Relaxed surfaces of PdCd20Se21 (C2/m)

Miller indices refer to the conventional cell with roughly a = 17.6 Å, b = 12.0 Å, c = 9.8 Å, beta = 112.5°. A slab's termination, or an adsorbate's site, needn't be the most stable one. Unless it was free, the lattice is the bulk crystal's, which may come from another functional.

A (110) slab (40 Cd, 2 Pd and 42 Se atoms), relaxed in r2SCAN with the first 48 atoms held:
84
Lattice="9.8337 0 0 3.3523 10.1258 0 0 0 34.0797" pbc="T T F"
Cd 9.775 3.192 11.749
Se 4.812 3.134 11.799
Se 4.917 7.158 12.199
Pd 9.834 7.158 12.199
Cd 6.54 0.998 12.65
Se 1.669 1.055 12.6
Se 11.294 5.251 12.994
Cd 6.575 5.056 13.097
Cd 6.561 9.032 13.585
Se 11.652 9.207 13.714
Cd 3.304 2.842 14.06
Se 8.164 2.984 14.056
Se 8.374 6.956 14.255
Cd 3.259 6.916 14.472
Se 4.952 0.751 14.949
Cd 9.82 0.824 15.003
Se 4.917 4.776 15.421
Cd 9.834 4.807 15.379
Se 5.022 8.72 15.929
Cd 9.893 8.751 15.859
Se 1.641 2.587 16.306
Cd 6.519 2.616 16.328
Se 11.504 6.606 16.733
Cd 6.53 6.644 16.871
Cd 3.304 0.514 17.209
Se 8.164 0.552 17.346
Cd 3.315 4.541 17.752
Se 8.193 4.571 17.773
Cd 3.293 8.533 18.221
Se 8.164 8.563 18.151
Se 4.917 2.382 18.659
Cd 9.834 2.351 18.7
Cd 9.848 6.334 19.077
Se 4.882 6.407 19.131
Cd 6.575 0.242 19.608
Se 1.46 0.201 19.825
Se 1.67 4.173 20.024
Cd 6.53 4.316 20.02
Se 11.368 8.077 20.365
Cd 6.625 8.251 20.495
Cd 3.259 2.101 20.983
Se 8.374 1.906 21.085
Cd 3.293 6.16 21.43
Se 8.164 6.102 21.48
Pd 0 0 21.88
Se 4.917 0 21.88
Se 5.022 4.024 22.281
Cd 9.893 3.966 22.331
Se 10.499 3.696 7.007
Se 8.574 7.741 7.18
Cd 3.149 3.55 7.547
Se 4.747 1.598 8.114
Cd 6.241 7.614 8.216
Cd 9.941 1.634 8.396
Se 4.731 5.456 8.424
Cd 9.63 5.733 8.523
Cd 9.616 9.307 9.009
Se 4.846 9.641 9.086
Cd 6.283 3.33 9.39
Se 8.022 0.985 10.04
Se 11.257 7.179 10.171
Cd 3.394 0.975 10.392
Se 8.14 4.795 10.509
Cd 3.442 5.439 10.823
Cd 3.199 9.148 11.235
Se 8.439 9.138 11.47
Se 4.747 8.146 22.61
Cd 9.987 8.136 22.845
Cd 6.391 1.719 23.257
Se 1.694 2.363 23.571
Cd 6.44 6.182 23.688
Se 11.763 10.104 23.909
Se 11.645 6.172 24.04
Cd 3.551 3.827 24.69
Se 8.34 7.642 24.994
Cd 3.57 7.977 25.071
Cd 10.038 1.425 25.556
Se 5.102 1.701 25.655
Cd 9.726 5.523 25.684
Cd 6.945 9.669 25.863
Se 5.087 5.56 25.965
Cd 6.685 3.607 26.533
Se 4.612 9.542 26.9
Se 9.168 3.462 27.072

A (111) slab (40 Cd, 2 Pd and 42 Se atoms), relaxed in r2SCAN with the first 31 atoms held:
84
Lattice="10.6663 0 0 3.7043 15.0975 0 0 0 26.4268" pbc="T T F"
Cd 10.531 11.227 11.069
Se 3.706 1.751 11.216
Cd 11.327 7.377 11.331
Cd 1.451 3.377 11.582
Se 8.322 12.923 11.554
Se 9.064 8.953 11.811
Cd 5.943 14.577 11.865
Se 10.536 1.074 12.041
Se 9.884 5.028 11.967
Cd 6.765 10.652 12.169
Cd 7.545 6.699 12.508
Se 4.469 12.286 12.609
Cd 8.355 2.776 12.709
Cd 12.839 13.921 13.049
Se 5.364 8.401 13.176
Se 6.015 4.447 13.251
Se 6.836 0.523 13.406
Cd 2.995 9.996 13.353
Cd 3.782 6.098 13.636
Se 11.283 11.649 13.663
Cd 4.573 2.098 13.887
Se 12.194 7.724 14.002
Cd 9.073 13.345 14.149
Se 2.191 3.773 14.37
Cd 9.798 9.329 14.493
Se 6.73 14.926 14.601
Cd 10.663 5.389 14.719
Se 7.365 10.738 14.939
Cd 0.746 1.484 15.108
Se 8.531 6.903 15.133
Cd 5.22 12.594 15.313
Se 3.383 7.926 7.034
Se 8.905 0.52 7.247
Se 4.352 3.386 7.5
Cd 6.671 1.876 7.635
Cd 11.204 13.49 7.792
Se 8.707 14.786 7.975
Cd 11.996 9.104 8.081
Cd 3.129 5.634 8.155
Se 10.301 11.089 8.314
Cd 2.826 1.42 8.537
Se 10.355 6.967 8.629
Se 11.155 2.715 8.936
Cd 7.418 12.649 8.89
Cd 8.273 8.396 9.185
Se 5.186 14.024 9.156
Cd 9.263 4.601 9.37
Cd 4.601 8.308 9.397
Se 6.472 10.265 9.365
Pd 9.744 0.79 9.634
Se 6.469 6.485 9.922
Cd 3.54 12.165 10.031
Se 7.372 2.761 10.093
Cd 5.102 4.106 10.194
Se 12.089 13.938 10.404
Cd 5.907 0.16 10.598
Se 2.557 9.712 10.579
Se 2.847 5.644 10.896
Pd 5.968 8.78 15.628
Se 8.882 3.064 15.704
Cd 6.763 4.748 15.718
Se 13.71 14.385 15.68
Cd 7.621 0.7 15.963
Se 3.281 10.564 16.143
Se 4.763 6.687 16.326
Cd 2.269 8.106 16.605
Se 5.111 2.538 16.813
Se 9.932 13.648 16.81
Cd 2.873 3.876 17.017
Cd 3.955 0.181 17.142
Cd 12.057 12.085 17.247
Se 10.441 9.685 17.274
Cd 8.269 11.284 17.441
Cd 9.563 7.28 17.731
Se 11.997 5.877 17.786
Se 6.364 13.159 18.046
Se 1.103 1.936 18.088
Cd 9.955 3.863 18.053
Se 6.417 9.309 18.111
Cd 6.404 6.664 18.341
Cd 3.957 14.55 18.332
Cd 4.506 11.066 18.548
Se 8.448 5.598 19.414
Se 13.341 12.634 19.544

A (20-1) slab (40 Cd, 2 Pd and 42 Se atoms), relaxed in r2SCAN with the first 39 atoms held:
84
Lattice="12.0225 0 0 -5.9941 10.4217 0 0 0 29.7674" pbc="T T F"
Se 10.036 1.149 11.659
Se -0.075 4.95 11.693
Se 1.7 8.019 11.693
Cd 7.282 0.357 12.174
Cd 9.35 3.932 12.174
Pd -0.693 7.355 12.174
Se 6.595 3.139 12.69
Se -3.085 6.691 12.656
Se -1.31 9.76 12.656
Cd 3.953 2.406 13.287
Cd 5.914 5.795 13.287
Cd -4.035 9.289 13.283
Se 1.391 1.586 13.776
Se 5.347 8.425 13.776
Se 3.264 5.066 13.858
Cd 10.629 0.806 14.319
Cd 0.617 4.292 14.374
Cd 2.616 7.747 14.374
Se 7.916 0.012 14.884
Se 9.965 3.554 14.884
Se 0.053 6.924 15.184
Cd -2.653 6.212 15.444
Cd -0.679 9.625 15.444
Cd 7.339 2.709 15.514
Se 4.657 1.935 16.021
Se 6.673 5.421 16.021
Se -3.343 8.888 16.021
Cd 3.991 4.646 16.529
Cd 1.961 1.143 16.599
Cd 6.015 8.152 16.599
Se 11.277 0.431 16.859
Se 1.365 3.801 17.159
Se 3.414 7.343 17.159
Cd -1.31 3.063 17.669
Cd 0.701 6.549 17.723
Cd 2.72 10.03 17.669
Se 8.066 2.289 18.184
Se -2.084 5.769 18.267
Se -0.011 9.352 18.267
Se 6.961 7.593 6.864
Se 4.626 4.033 6.997
Cd 4.576 6.586 7.632
Cd 6.323 9.857 7.831
Cd 2.283 3.437 7.973
Se -0.05 1.979 8.122
Se 1.365 5.888 8.261
Se -1.437 8.542 8.336
Se 3.66 9.052 8.408
Cd 1.093 8.756 8.915
Cd 9.401 1.798 8.964
Cd 5.777 3.522 9.343
Cd -1.078 6.067 9.315
Cd 7.612 6.901 9.314
Se 6.913 1.121 9.491
Se 8.794 4.493 9.463
Cd -2.126 10.303 10.086
Se 3.171 2.45 10.51
Se -4.758 9.351 10.549
Se 5.16 5.97 10.576
Cd 2.474 5.511 10.71
Cd 0.598 1.67 10.856
Cd 4.579 8.77 10.958
Cd -2.694 8.49 18.553
Cd 5.444 1.56 18.726
Cd 7.389 4.935 18.709
Se 4.497 4.064 19.34
Se 6.72 7.92 19.413
Se 2.42 0.55 19.576
Cd 1.868 3.548 19.779
Cd 4.085 6.909 19.917
Pd -5.898 10.331 19.953
Se -0.388 2.301 20.376
Se 3.652 9.827 20.399
Se 1.085 6.324 20.492
Cd 1.103 9.02 20.708
Cd 8.917 1.949 20.774
Cd -1.574 6.07 20.912
Se 8.254 4.393 21.459
Se 6.028 1.084 21.57
Cd -2.149 10.061 21.57
Cd 5.631 3.929 21.792
Cd 7.121 7.147 22.013
Se 4.729 6.295 22.51
Se -2.491 7.81 22.726

A (100) slab (40 Cd, 2 Pd and 42 Se atoms), relaxed in r2SCAN with the first 42 atoms held:
84
Lattice="9.8337 0 0 0 12.0397 0 0 0 30.6642" pbc="T T F"
Se 1.67 3.974 11.806
Se 1.67 8.066 11.806
Cd 6.561 0 11.885
Cd 6.53 4.062 11.918
Cd 6.53 7.978 11.918
Se 1.818 0 12.102
Cd 0.059 1.996 13.011
Se 5.022 2.07 13.028
Cd 0.014 6.02 12.98
Cd 0.059 10.044 13.011
Se 5.022 9.97 13.028
Se 4.882 6.02 13.071
Se 8.304 0 14.179
Se 8.164 3.95 14.223
Cd 3.293 4.024 14.239
Cd 3.293 8.016 14.239
Se 8.164 8.09 14.223
Cd 3.338 0 14.27
Se 1.534 6.02 15.148
Cd 6.656 1.958 15.332
Cd 6.656 10.082 15.332
Se 1.682 2.046 15.444
Cd 6.625 6.02 15.365
Se 1.682 9.994 15.444
Cd 0.037 0 16.499
Se 4.993 0 16.462
Cd 0.094 4.049 16.54
Cd 0.094 7.991 16.54
Se 4.812 4.247 16.636
Se 4.812 7.793 16.636
Se 8.269 2.014 17.696
Cd 3.352 2.065 17.696
Pd 3.352 6.02 17.696
Se 8.269 6.02 17.696
Cd 3.352 9.974 17.696
Se 8.269 10.026 17.696
Se 1.892 4.247 18.756
Se 1.892 7.793 18.756
Se 1.711 0 18.93
Cd 6.667 0 18.893
Cd 6.611 4.049 18.852
Cd 6.611 7.991 18.852
Se 7.659 7.866 7.012
Se 8.266 3.787 7.202
Se 1.012 10.548 7.531
Cd 3.111 12.007 7.766
Cd 6.729 5.705 8.155
Se 1.628 6.094 8.345
Cd 2.41 8.552 8.32
Cd 6.688 9.774 8.436
Cd 6.812 2.2 8.547
Se 1.485 1.8 8.643
Se 5.411 0.008 8.86
Cd 9.385 7.711 9.057
Cd 0.05 4.056 9.309
Pd 0.035 11.94 9.378
Se 5.024 4.084 9.597
Se 4.699 8.331 9.585
Se 8.592 10.013 10.405
Cd 3.221 6.002 10.617
Se 8.433 1.496 10.678
Cd 3.231 2.109 10.697
Se 8.155 6.027 10.871
Cd 3.235 10.061 11.027
Se 4.98 10.011 19.844
Cd 0.188 1.828 19.973
Se 5.147 2.229 20.028
Cd 0.129 6.201 19.992
Cd 0.141 10.193 20.278
Se 4.899 6.004 20.726
Cd 3.333 8.128 21.091
Se 8.265 0.129 21.161
Cd 3.052 4.179 21.239
Se 8 8.082 21.267
Cd 6.555 10.199 22.069
Se 1.749 2.067 22.215
Cd 6.954 5.897 22.323
Cd 6.326 1.71 22.39
Se 1.132 5.839 22.371
Se 1.617 9.558 22.389
Cd 3.004 11.714 22.357
Cd 9.727 3.694 23.075
Se 5.241 11.742 23.698
Se 7.275 3.784 23.754
